Relaxed structures from a DFT study of gaseous AuF3; name: gold trifluoride

They can include metastable forms and fragments. An ion may have rearranged or come apart. Learned potentials proposed many of the starting structures.

The neutral form of AuF3 (1 Au and 3 F atoms, singlet), relaxed in ωB97X-D3(BJ):
4
pbc="F F F"
Au 0.395 -0.086 -0.01
F 0.136 -1.913 0.415
F -1.433 0.314 0.038
F 0.902 1.686 -0.443

The cation of AuF3 (1 Au and 3 F atoms, charge +1, doublet), relaxed in ωB97X-D3(BJ):
4
pbc="F F F"
Au 0.43 -0.092 -0.004
F 0.109 -1.836 0.428
F -1.385 0.298 0.013
F 0.847 1.63 -0.438

The anion of AuF3 (1 Au and 3 F atoms, charge -1, doublet), relaxed in ωB97X-D3(BJ):
4
pbc="F F F"
Au -0.152 0.372 -0.115
F 0.601 -1.473 0.454
F -2.058 -0.161 -0.046
F 1.608 1.262 -0.293
